Relaxed crystal structures

Pt2WO5 (R-3m), relaxed in r2SCAN:
{"group": "R-3m", "cell": {"a": 6.716, "c": 19.087}, "sites": [["Pt", "3a", 0, 0, 0], ["Pt", "9e", 0.5, 0, 0], ["W", "6c", 0, 0, 0.1952], ["O", "6c", 0, 0, 0.1029], ["O", "6c", 0, 0, 0.3449], ["O", "18h", 0.1441, 0.8559, 0.2289]]}

Pt2WO5 (C2/m), relaxed in r2SCAN:
{"group": "C2/m", "cell": {"a": 10.715, "b": 7.397, "c": 7.437, "beta": 135.11}, "sites": [["W", "4e", 0.25, 0.25, 0], ["Pt", "4f", 0.25, 0.25, 0.5], ["Pt", "2b", 0, 0.5, 0], ["Pt", "2c", 0, 0, 0.5], ["O", "8j", 0.1777, 0.2975, 0.1708], ["O", "8j", 0.0033, 0.1987, 0.6888], ["O", "4i", 0.2801, 0, 0.0907]]}

Pt2WO5 (I41/a), relaxed in r2SCAN:
{"group": "I4_1/a", "origin": 1, "cell": {"a": 7.609, "c": 7.559}, "sites": [["W", "4a", 0, 0, 0], ["O", "4b", 0, 0, 0.5], ["Pt", "8d", 0, 0.25, 0.625], ["O", "16f", 0.1592, 0.0921, 0.1453]]}

Pt2WO5 (P1), relaxed in r2SCAN:
{"group": "P1", "cell": {"a": 5.533, "b": 5.548, "c": 34.872, "alpha": 90.02, "beta": 90.01, "gamma": 90.41}, "sites": [["Pt", "1a", 0, 0.5, 0], ["Pt", "1a", -0.0036, 0.5013, 0.0762], ["Pt", "1a", -0.0036, 0.5013, 0.1546], ["Pt", "1a", -0.0036, 0.5017, 0.2358], ["Pt", "1a", 0.2476, -0.0041, 0.0347], ["Pt", "1a", 0.7469, 0.0053, 0.0347], ["Pt", "1a", 0.4965, 0.2494, 0.1153], ["Pt", "1a", 0.4962, 0.7531, 0.1153], ["Pt", "1a", 0.2482, 0.0017, 0.1961], ["Pt", "1a", 0.7445, 0.0013, 0.1961], ["Pt", "1a", 0.496, 0.2522, 0.2777], ["Pt", "1a", 0.4969, 0.7514, 0.2777], ["Pt", "1a", 0.2469, -0.0028, 0.3588], ["Pt", "1a", 0.7459, 0.0069, 0.3588], ["Pt", "1a", 0.2468, 0.5071, 0.3586], ["Pt", "1a", 0.746, 0.4967, 0.3586], ["Pt", "1a", -0.0166, 0.2528, 0.4165], ["Pt", "1a", 0.0078, 0.7518, 0.4162], ["Pt", "1a", 0.509, 0.2527, 0.4169], ["Pt", "1a", 0.4821, 0.7518, 0.417], ["O", "1a", 0.2438, 0.2374, -0.0095], ["O", "1a", 0.7397, 0.2683, -0.0003], ["O", "1a", 0.2608, 0.7314, 0], ["O", "1a", 0.7571, 0.7653, -0.0092], ["O", "1a", 0.2671, 0.27, 0.0719], ["O", "1a", 0.7708, 0.2226, 0.0791], ["O", "1a", 0.2215, 0.7805, 0.0792], ["O", "1a", 0.7252, 0.7324, 0.072], ["O", "1a", 0.2328, 0.2376, 0.1535], ["O", "1a", 0.7306, 0.2623, 0.1578], ["O", "1a", 0.2623, 0.7401, 0.1579], ["O", "1a", 0.76, 0.7649, 0.1535], ["O", "1a", 0.2502, 0.2555, 0.2361], ["O", "1a", 0.7484, 0.2453, 0.2373], ["O", "1a", 0.2443, 0.7583, 0.2374], ["O", "1a", 0.7428, 0.7481, 0.2362], ["O", "1a", 0.2438, 0.2519, 0.3183], ["O", "1a", 0.7551, 0.2519, 0.3166], ["O", "1a", 0.2375, 0.7519, 0.3166], ["O", "1a", 0.7495, 0.7518, 0.3183], ["O", "1a", 0.2445, 0.2504, 0.4581], ["O", "1a", 0.7422, 0.7537, 0.4579], ["W", "1a", 0.311, 0.2508, 0.5117], ["W", "1a", 0.8118, 0.7504, 0.5113], ["O", "1a", 0.0173, 0.9982, 0.5115], ["O", "1a", 0.5171, 0.0079, 0.5124], ["O", "1a", 1.0176, 0.5079, 0.5109], ["O", "1a", 0.5173, 0.4981, 0.5118], ["O", "1a", 0.2389, 0.257, 0.5649], ["O", "1a", 0.7514, 0.7482, 0.5649], ["W", "1a", 0.1774, 0.2543, 0.6178], ["W", "1a", 0.6766, 0.7545, 0.6172], ["O", "1a", 0.9723, 0.0084, 0.6183], ["O", "1a", 0.472, 0.9956, 0.6163], ["O", "1a", -0.0258, 0.4971, 0.6196], ["O", "1a", 0.4739, 0.5069, 0.6177], ["O", "1a", 0.2577, 0.2452, 0.6709], ["O", "1a", 0.7362, 0.7603, 0.671], ["W", "1a", 0.3153, 0.2512, 0.7239], ["W", "1a", 0.8159, 0.7511, 0.723], ["O", "1a", 0.0184, 0.9988, 0.7236], ["O", "1a", 0.5182, 0.0085, 0.7265], ["O", "1a", 1.0205, 0.5102, 0.7214], ["O", "1a", 0.5202, 0.497, 0.7244], ["O", "1a", 0.2306, 0.2639, 0.7768], ["O", "1a", 0.7597, 0.7423, 0.7769], ["W", "1a", 0.1768, 0.2554, 0.83], ["W", "1a", 0.6767, 0.7552, 0.8287], ["O", "1a", 0.971, 0.01, 0.8304], ["O", "1a", 0.4712, 0.9949, 0.8265], ["O", "1a", -0.0251, 0.4987, 0.8333], ["O", "1a", 0.4749, 0.5067, 0.8294], ["O", "1a", 0.2654, 0.238, 0.8826], ["O", "1a", 0.7281, 0.768, 0.8829], ["W", "1a", 0.3185, 0.2425, 0.9359], ["W", "1a", 0.807, 0.7536, 0.9346], ["O", "1a", 0.0188, 0.9932, 0.9341], ["O", "1a", 0.5196, 0.0002, 0.9381], ["O", "1a", 1.0118, 0.5021, 0.9311], ["O", "1a", 0.5167, 0.494, 0.936]]}

Pt2WO5 (Cm), relaxed in r2SCAN:
{"group": "Cm", "cell": {"a": 5.469, "b": 5.87, "c": 68.27, "beta": 90.05}, "sites": [["Pt", "4b", 0, 0.2532, 0.0201], ["Pt", "4b", 0.0043, 0.25, 0.1009], ["Pt", "4b", 0.0045, 0.25, 0.1817], ["Pt", "4b", 0.0054, 0.25, 0.2625], ["Pt", "4b", 0.006, 0.2498, 0.3432], ["Pt", "2a", 0.2533, 0, 0.0606], ["Pt", "2a", 0.7542, 0, 0.1413], ["Pt", "2a", 0.2549, 0, 0.2221], ["Pt", "2a", 0.7562, 0, 0.3028], ["Pt", "2a", 0.2509, 0, 0.3873], ["Pt", "2a", 0.7583, 0, 0.387], ["Pt", "4b", 0.0047, 0.2564, 0.4154], ["Pt", "2a", 0.2655, 0, 0.4434], ["Pt", "2a", 0.7422, 0, 0.4439], ["O", "2a", -0.0034, 0, -0.0005], ["O", "2a", 0.4876, 0, 0.0017], ["O", "2a", 0.0152, 0, 0.0392], ["O", "2a", 0.5087, 0, 0.0401], ["O", "2a", 0.0044, 0, 0.0811], ["O", "2a", 0.5051, 0, 0.0811], ["O", "2a", 0.0038, 0, 0.1207], ["O", "2a", 0.5046, 0, 0.1207], ["O", "2a", 0.0041, 0, 0.1619], ["O", "2a", 0.5047, 0, 0.1619], ["O", "2a", 0.005, 0, 0.2015], ["O", "2a", 0.5042, 0, 0.2015], ["O", "2a", 0.0056, 0, 0.2427], ["O", "2a", 0.5045, 0, 0.2427], ["O", "2a", 0.007, 0, 0.2823], ["O", "2a", 0.5046, 0, 0.2823], ["O", "2a", 0.0086, 0, 0.3235], ["O", "2a", 0.5052, 0, 0.3236], ["O", "2a", 0.0044, 0, 0.3638], ["O", "2a", 0.5056, 0, 0.3637], ["O", "2a", 0.0033, 0, 0.4652], ["W", "2a", 0.0911, 0, 0.4923], ["O", "4b", 0.2942, 0.233, 0.4922], ["O", "2a", 0.0057, 0, 0.5189], ["W", "2a", 0.9175, 0, 0.5455], ["O", "4b", 0.2153, 0.2681, 0.5455], ["O", "2a", 0.0058, 0, 0.5721], ["W", "2a", 0.0949, 0, 0.5988], ["O", "4b", 0.297, 0.2319, 0.5988], ["O", "2a", 0.0069, 0, 0.6254], ["W", "2a", 0.9184, 0, 0.6521], ["O", "4b", 0.2164, 0.2681, 0.652], ["O", "2a", 0.0071, 0, 0.6787], ["W", "2a", 0.0963, 0, 0.7054], ["O", "4b", 0.2983, 0.2319, 0.7053], ["O", "2a", 0.0082, 0, 0.732], ["W", "2a", 0.9197, 0, 0.7586], ["O", "4b", 0.2176, 0.2681, 0.7586], ["O", "2a", 0.0084, 0, 0.7852], ["W", "2a", 0.0975, 0, 0.8119], ["O", "4b", 0.2996, 0.2319, 0.8118], ["O", "2a", 0.0095, 0, 0.8385], ["W", "2a", 0.921, 0, 0.8652], ["O", "4b", 0.2189, 0.2681, 0.8651], ["O", "2a", 0.0097, 0, 0.8918], ["W", "2a", 0.0988, 0, 0.9184], ["O", "4b", 0.3009, 0.2319, 0.9184], ["O", "2a", 0.0106, 0, 0.945], ["W", "2a", 0.9256, 0, 0.9718], ["O", "4b", 0.2278, 0.2648, 0.9716]]}

Pt2WO5 (Pm), relaxed in r2SCAN:
{"group": "Pm", "cell": {"a": 3.972, "b": 5.387, "c": 52.098, "beta": 89.24}, "sites": [["Pt", "1a", 0.273, 0, 0.0196], ["Pt", "1a", 0.8393, 0, 0.0595], ["Pt", "1a", 0.4061, 0, 0.0993], ["Pt", "1a", 0.9632, 0, 0.1401], ["Pt", "1a", 0.5109, 0, 0.1815], ["Pt", "1a", 0.0657, 0, 0.2223], ["Pt", "1a", 0.6287, 0, 0.2626], ["Pt", "1a", 0.1927, 0, 0.3027], ["Pt", "1a", 0.7351, 0, 0.3444], ["Pt", "1b", 0.7747, 0.5, 0.0183], ["Pt", "1b", 0.9045, 0.5, 0.0997], ["Pt", "1b", 1.0116, 0.5, 0.1814], ["Pt", "1b", 0.1298, 0.5, 0.2626], ["Pt", "1b", 0.2317, 0.5, 0.3435], ["Pt", "2c", 0.9124, 0.2515, 0.4016], ["Pt", "1a", 0.4017, 0, 0.4264], ["Pt", "1b", 0.4045, 0.5, 0.4261], ["Pt", "2c", 0.8818, 0.2486, 0.4517], ["O", "2c", -0.0001, 0.2311, -0.0019], ["O", "2c", 0.5625, 0.2385, 0.0387], ["O", "2c", 0.1236, 0.2389, 0.0794], ["O", "2c", 0.6875, 0.237, 0.1196], ["O", "2c", 0.233, 0.2379, 0.1613], ["O", "2c", 0.7914, 0.2381, 0.2015], ["O", "2c", 0.3471, 0.2379, 0.2425], ["O", "2c", 0.9119, 0.2378, 0.2827], ["O", "2c", 0.4607, 0.2376, 0.3243], ["O", "2c", 0.9899, 0.2489, 0.3632], ["O", "2c", 0.0707, 0.2577, 0.4869], ["O", "2c", 0.0503, 0.2493, 0.5385], ["O", "2c", 0.0532, 0.2476, 0.5896], ["O", "2c", 0.0325, 0.2529, 0.6405], ["O", "2c", 0.0357, 0.247, 0.6913], ["O", "2c", 0.0148, 0.253, 0.7422], ["O", "2c", 0.018, 0.247, 0.793], ["O", "2c", -0.0029, 0.253, 0.8439], ["O", "2c", 0.0002, 0.2466, 0.8948], ["O", "2c", -0.0217, 0.2563, 0.9458], ["W", "1b", 0.1311, 0.5, 0.5109], ["W", "1a", 0.9847, 0, 0.5614], ["W", "1b", 0.1101, 0.5, 0.6122], ["W", "1a", 0.968, 0, 0.663], ["W", "1b", 0.0923, 0.5, 0.7139], ["W", "1a", 0.9503, 0, 0.7647], ["W", "1b", 0.0746, 0.5, 0.8156], ["W", "1a", 0.9326, 0, 0.8664], ["W", "1b", 0.0572, 0.5, 0.9173], ["W", "1a", 0.9166, 0, 0.9678], ["O", "1b", 0.5724, 0.5, 0.5132], ["O", "1a", 0.5451, 0, 0.5638], ["O", "1b", 0.549, 0.5, 0.6145], ["O", "1a", 0.5283, 0, 0.6653], ["O", "1b", 0.5312, 0.5, 0.7162], ["O", "1a", 0.5106, 0, 0.767], ["O", "1b", 0.5135, 0.5, 0.8179], ["O", "1a", 0.4929, 0, 0.8687], ["O", "1b", 0.4961, 0.5, 0.9195], ["O", "1a", 0.4742, 0, 0.9699]]}

Pt2WO5 (Pmma), relaxed in r2SCAN:
{"group": "Pmma", "cell": {"a": 10.318, "b": 5.338, "c": 3.964}, "sites": [["Pt", "2a", 0, 0, 0], ["Pt", "2d", 0, 0.5, 0.5], ["W", "2e", 0.25, 0, 0.3197], ["O", "2e", 0.25, 0, 0.7654], ["O", "8l", 0.1099, 0.2408, 0.275]]}

Pt2WO5 (P1), relaxed in r2SCAN:
{"group": "P1", "cell": {"a": 4.023, "b": 5.379, "c": 51.419, "alpha": 88.45, "beta": 89.67, "gamma": 90.06}, "sites": [["Pt", "1a", 0.273, 0.995, 0.0197], ["Pt", "1a", 0.8394, 0.9845, 0.0598], ["Pt", "1a", 0.4087, 0.974, 0.1], ["Pt", "1a", 0.9709, 0.9634, 0.1408], ["Pt", "1a", 0.5245, 0.9525, 0.1823], ["Pt", "1a", 0.0798, 0.9418, 0.2235], ["Pt", "1a", 0.6448, 0.9314, 0.2641], ["Pt", "1a", 0.2116, 0.921, 0.3044], ["Pt", "1a", 0.7573, 0.9116, 0.3462], ["Pt", "1a", 0.7719, 0.4954, 0.0184], ["Pt", "1a", 0.9074, 0.4739, 0.1003], ["Pt", "1a", 0.0246, 0.4526, 0.1821], ["Pt", "1a", 0.1457, 0.4313, 0.2641], ["Pt", "1a", 0.2564, 0.4112, 0.3457], ["Pt", "1a", 0.9119, 0.1527, 0.4034], ["Pt", "1a", 0.924, 0.649, 0.4027], ["Pt", "1a", 0.4111, 0.8958, 0.4266], ["Pt", "1a", 0.4146, 0.394, 0.4267], ["Pt", "1a", 0.8353, 0.1391, 0.4557], ["Pt", "1a", 0.8543, 0.6378, 0.4537], ["O", "1a", -0.0028, 0.2316, 0.9978], ["O", "1a", -0.0032, 0.7699, 0.9978], ["O", "1a", 0.5609, 0.2289, 0.039], ["O", "1a", 0.5607, 0.7511, 0.039], ["O", "1a", 0.1246, 0.218, 0.0799], ["O", "1a", 0.1244, 0.7406, 0.0798], ["O", "1a", 0.6926, 0.2053, 0.1203], ["O", "1a", 0.6923, 0.7321, 0.1203], ["O", "1a", 0.2424, 0.1948, 0.1621], ["O", "1a", 0.2422, 0.7208, 0.1621], ["O", "1a", 0.8048, 0.1859, 0.2025], ["O", "1a", 0.8047, 0.7086, 0.2025], ["O", "1a", 0.3612, 0.1742, 0.2439], ["O", "1a", 0.3612, 0.6989, 0.2439], ["O", "1a", 0.9295, 0.1639, 0.2843], ["O", "1a", 0.93, 0.6886, 0.2842], ["O", "1a", 0.4812, 0.1536, 0.3261], ["O", "1a", 0.4845, 0.6772, 0.3259], ["O", "1a", 1.0201, 0.1513, 0.3656], ["O", "1a", 1.0243, 0.6628, 0.365], ["O", "1a", 0.0128, 0.4023, 0.4829], ["O", "1a", 0.0185, 0.8629, 0.4823], ["O", "1a", 0.0156, 0.3677, 0.5354], ["O", "1a", 0.0153, 0.8815, 0.5347], ["O", "1a", 0.0055, 0.3565, 0.5867], ["O", "1a", 0.0054, 0.853, 0.5861], ["O", "1a", 0.007, 0.3464, 0.6379], ["O", "1a", 0.0071, 0.8477, 0.6373], ["O", "1a", 0.0001, 0.3289, 0.689], ["O", "1a", 0, 0.8287, 0.6885], ["O", "1a", -0.0038, 0.3197, 0.7401], ["O", "1a", -0.0037, 0.8199, 0.7397], ["O", "1a", -0.0038, 0.3026, 0.7913], ["O", "1a", -0.0038, 0.8031, 0.7909], ["O", "1a", 0.9857, 0.2936, 0.8425], ["O", "1a", 0.9857, 0.7922, 0.8422], ["O", "1a", -0.0095, 0.2747, 0.8937], ["O", "1a", -0.0095, 0.7786, 0.8935], ["O", "1a", 0.9763, 0.2717, 0.9451], ["O", "1a", 0.9763, 0.7598, 0.9449], ["W", "1a", 0.0878, 0.6275, 0.5119], ["W", "1a", 0.9374, 0.1136, 0.5622], ["W", "1a", 0.0789, 0.6008, 0.613], ["W", "1a", 0.9305, 0.0875, 0.6637], ["W", "1a", 0.0713, 0.5745, 0.7143], ["W", "1a", 0.9231, 0.0614, 0.7649], ["W", "1a", 0.0639, 0.5482, 0.8156], ["W", "1a", 0.9157, 0.0352, 0.8664], ["W", "1a", 0.0566, 0.5218, 0.9173], ["W", "1a", 0.909, 0.0089, 0.968], ["O", "1a", 0.5216, 0.628, 0.5116], ["O", "1a", 0.5059, 0.114, 0.5615], ["O", "1a", 0.5103, 0.6012, 0.6123], ["O", "1a", 0.4993, 0.0875, 0.6633], ["O", "1a", 0.5025, 0.5746, 0.7144], ["O", "1a", 0.4919, 0.0611, 0.7655], ["O", "1a", 0.4952, 0.5482, 0.8166], ["O", "1a", 0.4841, 0.0346, 0.8676], ["O", "1a", 0.4882, 0.5217, 0.9187], ["O", "1a", 0.4748, 0.0084, 0.9691]]}

Pt2WO5 (Pm), relaxed in r2SCAN:
{"group": "Pm", "cell": {"a": 4.093, "b": 5.357, "c": 19.827, "beta": 90.05}, "sites": [["Pt", "1a", 0, 0, 0], ["Pt", "1a", 0.0032, 0, 0.2333], ["Pt", "1a", 0.4736, 0, 0.3447], ["Pt", "1a", 0.5087, 0, 0.1178], ["Pt", "1b", 0.002, 0.5, 0.3507], ["Pt", "1b", 0.0027, 0.5, 0.1173], ["Pt", "1b", 0.4718, 0.5, 0.006], ["Pt", "1b", 0.5094, 0.5, 0.2329], ["W", "1a", 0.1361, 0, 0.4802], ["W", "1a", 0.2898, 0, 0.7409], ["W", "1b", 0.1324, 0.5, 0.611], ["W", "1b", 0.1328, 0.5, 0.8706], ["O", "1a", 0.7127, 0, 0.4801], ["O", "1a", 0.7123, 0, 0.7416], ["O", "1b", 0.7099, 0.5, 0.6106], ["O", "1b", 0.7094, 0.5, 0.8704], ["O", "2c", 0.2047, 0.2542, 0.5419], ["O", "2c", 0.2077, 0.246, 0.8092], ["O", "2c", 0.2115, 0.2497, 0.6757], ["O", "2c", 0.2233, 0.2329, 0.404], ["O", "2c", 0.2208, 0.2673, 0.9467], ["O", "2c", 0.2551, 0.25, 0.1753], ["O", "2c", 0.7521, 0.2503, 0.0594], ["O", "2c", 0.7533, 0.2498, 0.2912]]}
